Relaxed structures from a DFT study of SiHCl3 adsorbed on Si(111), with one H on each top Si atom

They can include metastable forms and reference structures, such as a clean host or a free molecule. Learned potentials proposed many of the starting structures, and made any amorphous part.

A slab (Cl3H19Si55), relaxed in r2SCAN+rVV10 with the first 27 atoms held:
77
Lattice="11.531 0 0 -5.7655 9.9862 0 0 0 31" pbc="T T F"
H 1.922 1.11 5
H 5.766 1.11 5
H 9.609 1.11 5
H 0 4.438 5
H 3.844 4.438 5
H 7.687 4.438 5
H -1.922 7.767 5
H 1.922 7.767 5
H 5.766 7.767 5
Si 1.922 1.11 6.496
Si 5.766 1.11 6.496
Si 9.609 1.11 6.496
Si 0 4.438 6.496
Si 3.844 4.438 6.496
Si 7.687 4.438 6.496
Si -1.922 7.767 6.496
Si 1.922 7.767 6.496
Si 5.766 7.767 6.496
Si 0 0 7.28
Si 3.844 0 7.28
Si 7.687 0 7.28
Si -1.922 3.329 7.28
Si 1.922 3.329 7.28
Si 5.766 3.329 7.28
Si -3.844 6.657 7.28
Si 0 6.657 7.28
Si 3.844 6.657 7.28
Si 0.001 0 9.629
Si 3.843 0 9.629
Si 7.688 -0.001 9.626
Si -1.921 3.329 9.629
Si 1.922 3.328 9.629
Si 5.766 3.329 9.629
Si -3.843 6.657 9.631
Si 0 6.656 9.629
Si 3.845 6.656 9.629
Si 0.001 2.219 10.416
Si 3.845 2.219 10.416
Si 7.688 2.217 10.412
Si -1.921 5.547 10.419
Si 1.923 5.547 10.417
Si 5.766 5.547 10.42
Si -3.843 8.876 10.419
Si 0.002 8.876 10.412
Si 3.844 8.876 10.412
Si 0.001 2.218 12.768
Si 3.845 2.218 12.768
Si 7.689 2.216 12.76
Si -1.921 5.547 12.772
Si 1.923 5.547 12.768
Si 5.767 5.547 12.773
Si -3.842 8.875 12.772
Si 0.003 8.876 12.761
Si 3.843 8.876 12.761
Si 1.924 1.109 13.532
Si 5.768 1.108 13.527
Si 9.61 1.108 13.527
Si 0.003 4.437 13.532
Si 3.845 4.437 13.532
Si 7.689 4.431 13.526
Si -1.916 7.768 13.527
Si 1.924 7.767 13.527
Si 5.763 7.769 13.527
H 1.924 1.113 15.028
H 5.771 1.106 15.023
H 9.607 1.106 15.023
H 0.008 4.434 15.028
H 3.84 4.434 15.028
H 7.69 4.408 15.018
H -1.898 7.779 15.02
H 1.924 7.769 15.024
H 5.746 7.78 15.02
Cl -2.175 5.673 17.36
Cl 6.036 5.68 17.357
Cl -3.829 8.552 17.39
Si 7.697 6.628 18.039
H 7.696 6.612 19.505

A slab (Cl3H19Si55), relaxed in r2SCAN+rVV10 with the first 27 atoms held:
77
Lattice="11.531 0 0 -5.7655 9.9862 0 0 0 31" pbc="T T F"
H 1.922 1.11 5
H 5.766 1.11 5
H 9.609 1.11 5
H 0 4.438 5
H 3.844 4.438 5
H 7.687 4.438 5
H -1.922 7.767 5
H 1.922 7.767 5
H 5.766 7.767 5
Si 1.922 1.11 6.496
Si 5.766 1.11 6.496
Si 9.609 1.11 6.496
Si 0 4.438 6.496
Si 3.844 4.438 6.496
Si 7.687 4.438 6.496
Si -1.922 7.767 6.496
Si 1.922 7.767 6.496
Si 5.766 7.767 6.496
Si 0 0 7.28
Si 3.844 0 7.28
Si 7.687 0 7.28
Si -1.922 3.329 7.28
Si 1.922 3.329 7.28
Si 5.766 3.329 7.28
Si -3.844 6.657 7.28
Si 0 6.657 7.28
Si 3.844 6.657 7.28
Si 0 0 9.629
Si 3.844 0 9.629
Si 7.687 -0.001 9.628
Si -1.922 3.329 9.63
Si 1.922 3.329 9.629
Si 5.766 3.329 9.63
Si -3.843 6.657 9.63
Si 0.001 6.658 9.628
Si 3.843 6.658 9.628
Si 0.001 2.219 10.416
Si 3.845 2.219 10.416
Si 7.688 2.217 10.416
Si -1.919 5.549 10.415
Si 1.923 5.548 10.416
Si 5.764 5.549 10.415
Si -3.843 8.876 10.416
Si 0.001 8.876 10.415
Si 3.844 8.876 10.415
Si 0.001 2.219 12.767
Si 3.845 2.219 12.767
Si 7.688 2.216 12.767
Si -1.918 5.55 12.766
Si 1.923 5.547 12.767
Si 5.763 5.55 12.766
Si -3.843 8.877 12.767
Si 0.001 8.877 12.767
Si 3.845 8.877 12.767
Si 1.923 1.109 13.529
Si 5.766 1.109 13.53
Si 9.612 1.109 13.531
Si 0.002 4.437 13.53
Si 3.844 4.437 13.53
Si 7.689 4.439 13.51
Si -1.921 7.768 13.53
Si 1.923 7.767 13.529
Si 5.767 7.768 13.53
H 1.923 1.109 15.025
H 5.761 1.105 15.026
H 9.616 1.106 15.026
H 0.006 4.435 15.026
H 3.841 4.435 15.026
H 7.688 4.441 15
H -1.92 7.772 15.026
H 1.923 7.767 15.025
H 5.767 7.773 15.025
Cl 7.662 2.534 17.389
Cl -2.182 5.397 17.409
Cl 6.027 5.426 17.409
Si 7.679 4.448 18.07
H 7.679 4.438 19.536

A slab (Cl3H19Si55), relaxed in r2SCAN+rVV10 with the first 27 atoms held:
77
Lattice="11.531 0 0 -5.7655 9.9862 0 0 0 31" pbc="T T F"
H 1.922 1.11 5
H 5.766 1.11 5
H 9.609 1.11 5
H 0 4.438 5
H 3.844 4.438 5
H 7.687 4.438 5
H -1.922 7.767 5
H 1.922 7.767 5
H 5.766 7.767 5
Si 1.922 1.11 6.496
Si 5.766 1.11 6.496
Si 9.609 1.11 6.496
Si 0 4.438 6.496
Si 3.844 4.438 6.496
Si 7.687 4.438 6.496
Si -1.922 7.767 6.496
Si 1.922 7.767 6.496
Si 5.766 7.767 6.496
Si 0 0 7.28
Si 3.844 0 7.28
Si 7.687 0 7.28
Si -1.922 3.329 7.28
Si 1.922 3.329 7.28
Si 5.766 3.329 7.28
Si -3.844 6.657 7.28
Si 0 6.657 7.28
Si 3.844 6.657 7.28
Si 3.843 0 9.628
Si -1.922 3.329 9.629
Si 1.922 3.328 9.628
Si 5.765 3.328 9.628
Si -3.844 6.657 9.629
Si 0 6.657 9.629
Si 3.844 6.658 9.63
Si 1.923 9.985 9.63
Si 5.764 9.985 9.63
Si 0.001 2.219 10.414
Si 3.844 2.219 10.415
Si 7.687 2.219 10.414
Si -1.921 5.547 10.417
Si 1.923 5.546 10.414
Si 5.766 5.546 10.414
Si -3.843 8.877 10.414
Si 0 8.877 10.414
Si 3.844 8.876 10.424
Si 0.001 2.219 12.764
Si 3.844 2.218 12.767
Si 7.687 2.219 12.764
Si -1.921 5.547 12.768
Si 1.922 5.545 12.763
Si 5.766 5.546 12.765
Si -3.843 8.876 12.765
Si -0.001 8.876 12.764
Si 3.844 8.876 12.78
Si 1.922 1.108 13.529
Si 5.767 1.108 13.528
Si 9.61 1.114 13.528
Si 0.002 4.437 13.528
Si 3.844 4.437 13.528
Si 7.688 4.437 13.529
Si -1.921 7.767 13.529
Si 1.917 7.763 13.526
Si 5.771 7.763 13.529
H 1.924 1.109 15.025
H 5.764 1.11 15.024
H 9.61 1.139 15.021
H 0.005 4.436 15.024
H 3.844 4.434 15.024
H 7.686 4.435 15.025
H 1.894 7.748 15.018
H -1.92 7.769 15.025
H 5.791 7.75 15.022
Cl 2.127 9.816 17.343
Cl 3.779 6.937 17.367
Cl 5.446 9.807 17.383
Si 3.776 8.854 18.036
H 3.757 8.857 19.502

A slab (Cl3H19Si55), relaxed in r2SCAN+rVV10 with the first 27 atoms held:
77
Lattice="11.531 0 0 -5.7655 9.9862 0 0 0 31" pbc="T T F"
H 1.922 1.11 5
H 5.766 1.11 5
H 9.609 1.11 5
H 0 4.438 5
H 3.844 4.438 5
H 7.687 4.438 5
H -1.922 7.767 5
H 1.922 7.767 5
H 5.766 7.767 5
Si 1.922 1.11 6.496
Si 5.766 1.11 6.496
Si 9.609 1.11 6.496
Si 0 4.438 6.496
Si 3.844 4.438 6.496
Si 7.687 4.438 6.496
Si -1.922 7.767 6.496
Si 1.922 7.767 6.496
Si 5.766 7.767 6.496
Si 0 0 7.28
Si 3.844 0 7.28
Si 7.687 0 7.28
Si -1.922 3.329 7.28
Si 1.922 3.329 7.28
Si 5.766 3.329 7.28
Si -3.844 6.657 7.28
Si 0 6.657 7.28
Si 3.844 6.657 7.28
Si 0 0 9.629
Si 3.844 -0.001 9.628
Si 7.688 0 9.63
Si -1.921 3.328 9.63
Si 1.922 3.329 9.629
Si 5.766 3.329 9.63
Si -3.843 6.658 9.628
Si 0 6.657 9.628
Si 3.844 6.657 9.63
Si 0.001 2.219 10.417
Si 3.845 2.217 10.414
Si 7.688 2.219 10.418
Si -1.921 5.548 10.415
Si 1.921 5.548 10.414
Si 5.768 5.548 10.415
Si -3.842 8.876 10.415
Si 0.001 8.876 10.415
Si 3.845 8.876 10.418
Si 0.002 2.219 12.77
Si 3.845 2.216 12.765
Si 7.689 2.219 12.77
Si -1.92 5.547 12.766
Si 1.92 5.549 12.765
Si 5.769 5.549 12.767
Si -3.842 8.876 12.765
Si 0.002 8.876 12.765
Si 3.845 8.876 12.77
Si 1.924 1.108 13.531
Si 5.767 1.107 13.53
Si 9.611 1.109 13.531
Si 0.001 4.438 13.53
Si 3.845 4.437 13.511
Si 7.69 4.438 13.531
Si -1.92 7.766 13.528
Si 1.923 7.766 13.53
Si 5.769 7.767 13.53
H 1.926 1.104 15.026
H 5.766 1.1 15.025
H 9.611 1.109 15.027
H -0.002 4.442 15.026
H 3.842 4.436 15
H 7.697 4.442 15.026
H -1.92 7.766 15.024
H 1.917 7.767 15.026
H 5.776 7.771 15.026
Cl 5.535 3.47 17.392
Cl 3.918 6.372 17.4
Cl 2.214 3.521 17.455
Si 3.902 4.459 18.084
H 3.93 4.471 19.549
